Relaxed structures: Fd-3m Ge(111) on P-3m1 BaMg2Sb2(0001)

4 cells of Ge(111) on 3 of BaMg2Sb2(0001), with [1-10] along [1-100]; the film is strained by +3.4% and +3.4% in the plane and −1.6% along its normal. The learned potential PET-MAD placed the film on the substrate, for up to three pairs of terminations. DFT then relaxed up to 6 Å on each side of the interface, with the rest of the substrate held and the rest of the film rigid, and the same atoms of each slab alone.

The interface (Ba9Ge56H4Mg18Sb18), relaxed in r2SCAN+rVV10:
105
Lattice="0 8.2721 0 -7.1638 -4.136 0 0 0 60.48" pbc="T T F"
Mg -4.78 -2.755 7.093
Mg -2.392 1.381 7.093
Mg -0.004 5.517 7.093
Sb -2.39 -1.378 7.626
Sb -4.778 2.758 7.626
Sb -0.002 2.758 7.626
Ba -7.162 -4.133 9.93
Ba -4.774 0.003 9.93
Ba -2.387 4.139 9.93
Sb -4.776 -2.757 12.113
Sb -2.388 1.379 12.113
Sb 0 5.515 12.113
Mg -2.388 -1.379 12.99
Mg -4.776 2.757 12.99
Mg 0 2.757 12.99
Mg -4.776 -2.757 15.009
Mg -2.388 1.379 15.009
Mg 0 5.515 15.009
Sb -2.388 -1.379 15.886
Sb -4.776 2.757 15.886
Sb 0 2.757 15.886
Ba -4.776 0 18.074
Ba 0 0 18.074
Ba -2.388 4.136 18.074
Sb -4.776 -2.757 20.262
Sb -2.388 1.379 20.262
Sb 0 5.515 20.262
Mg -2.388 -1.379 21.139
Mg -4.776 2.757 21.139
Mg 0 2.757 21.139
Mg -4.776 -2.757 23.157
Mg -2.388 1.379 23.157
Mg 0 5.515 23.157
Sb -2.388 -1.379 24.035
Sb -4.776 2.757 24.035
Sb 0 2.757 24.035
Ba -4.825 0.012 26.233
Ba -7.154 4.097 26.237
Ba -2.364 4.158 26.236
Sb -2.397 1.361 28.202
Sb -4.776 -2.75 28.292
Sb -0.006 5.511 28.963
Mg -2.553 -1.274 29.234
Mg -0.029 2.548 29.228
Mg -4.595 2.844 29.22
Ge -3.559 -0.64 31.709
Ge -7.16 1.409 31.703
Ge -0.039 1.415 31.671
Ge -3.601 3.433 31.653
Ge -2.424 5.51 32.446
Ge -5.942 -0.684 32.463
Ge -2.385 1.43 32.52
Ge -5.97 3.53 32.48
Ge -5.968 -0.666 34.942
Ge -2.409 5.51 34.931
Ge -2.414 1.387 34.984
Ge -6.014 3.468 34.951
Ge -4.79 -2.738 35.711
Ge -1.225 -0.679 35.725
Ge -4.798 1.417 35.725
Ge -1.192 3.466 35.718
Ge -4.79 -2.731 38.188
Ge -1.208 -0.663 38.188
Ge -4.79 1.405 38.188
Ge -1.208 3.473 38.188
Ge -3.594 -0.664 38.951
Ge -0.012 1.404 38.951
Ge -3.594 3.472 38.951
Ge -0.012 5.54 38.951
Ge -3.596 -0.663 41.403
Ge -0.014 1.405 41.403
Ge -3.596 3.473 41.403
Ge -0.014 5.541 41.403
Ge -5.982 -0.664 42.166
Ge -2.4 1.404 42.166
Ge -5.982 3.472 42.166
Ge -2.4 5.54 42.166
Ge -5.984 -0.663 44.618
Ge -2.402 1.405 44.618
Ge -5.984 3.473 44.618
Ge -2.402 5.541 44.618
Ge -4.788 -2.732 45.381
Ge -1.206 -0.664 45.381
Ge -4.788 1.404 45.381
Ge -1.206 3.472 45.381
Ge -4.792 -2.735 47.834
Ge -1.21 -0.667 47.834
Ge -4.792 1.401 47.834
Ge -1.21 3.47 47.834
Ge -3.598 -0.667 48.604
Ge -0.016 1.401 48.604
Ge -3.598 3.469 48.604
Ge -0.016 5.537 48.604
Ge -3.607 -0.668 51.054
Ge -0.025 1.401 51.054
Ge -3.607 3.469 51.054
Ge -0.025 5.537 51.054
Ge -5.994 -0.668 51.78
Ge -2.413 1.4 51.78
Ge -5.994 3.468 51.78
Ge -2.413 5.536 51.78
H -5.998 -0.67 53.324
H -2.416 1.398 53.324
H -5.998 3.466 53.324
H -2.416 5.534 53.324

The strained slab of Fd-3m Ge(111) alone (Ge56H4), relaxed in r2SCAN+rVV10:
60
Lattice="0 8.2721 0 -7.1638 -4.136 0 0 0 35.84" pbc="T T F"
Ge -3.759 -0.649 6.894
Ge -3.759 3.487 6.894
Ge -0.298 1.465 7.85
Ge -0.298 5.601 7.85
Ge -2.756 1.42 7.988
Ge -2.756 5.556 7.988
Ge -6.047 -0.603 8.067
Ge -6.047 3.533 8.067
Ge -2.354 1.375 10.492
Ge -2.355 5.511 10.492
Ge -5.988 -0.714 10.568
Ge -5.988 3.422 10.568
Ge -1.203 -0.686 11.328
Ge -4.759 1.364 11.309
Ge -1.203 3.45 11.328
Ge -4.759 5.501 11.309
Ge -4.795 -2.74 13.785
Ge -1.213 -0.672 13.785
Ge -4.795 1.396 13.785
Ge -1.213 3.464 13.785
Ge -3.599 -0.673 14.548
Ge -0.017 1.395 14.548
Ge -3.599 3.463 14.548
Ge -0.017 5.531 14.548
Ge -3.601 -0.672 17
Ge -0.019 1.396 17
Ge -3.601 3.464 17
Ge -0.019 5.532 17
Ge -5.987 -0.673 17.763
Ge -2.405 1.395 17.763
Ge -5.987 3.463 17.763
Ge -2.405 5.531 17.763
Ge -5.989 -0.672 20.215
Ge -2.407 1.396 20.215
Ge -5.989 3.464 20.215
Ge -2.407 5.532 20.215
Ge -4.793 -2.741 20.978
Ge -1.211 -0.673 20.978
Ge -4.793 1.395 20.978
Ge -1.211 3.463 20.978
Ge -4.797 -2.744 23.431
Ge -1.215 -0.676 23.431
Ge -4.797 1.392 23.431
Ge -1.215 3.46 23.431
Ge -3.603 -0.676 24.201
Ge -0.021 1.392 24.201
Ge -3.603 3.46 24.201
Ge -0.021 5.528 24.201
Ge -3.613 -0.677 26.651
Ge -0.031 1.391 26.651
Ge -3.613 3.459 26.651
Ge -0.031 5.527 26.651
Ge -6 -0.677 27.377
Ge -2.418 1.391 27.377
Ge -6 3.459 27.377
Ge -2.418 5.527 27.377
H -6.004 -0.68 28.921
H -2.422 1.389 28.921
H -6.004 3.457 28.921
H -2.422 5.525 28.921
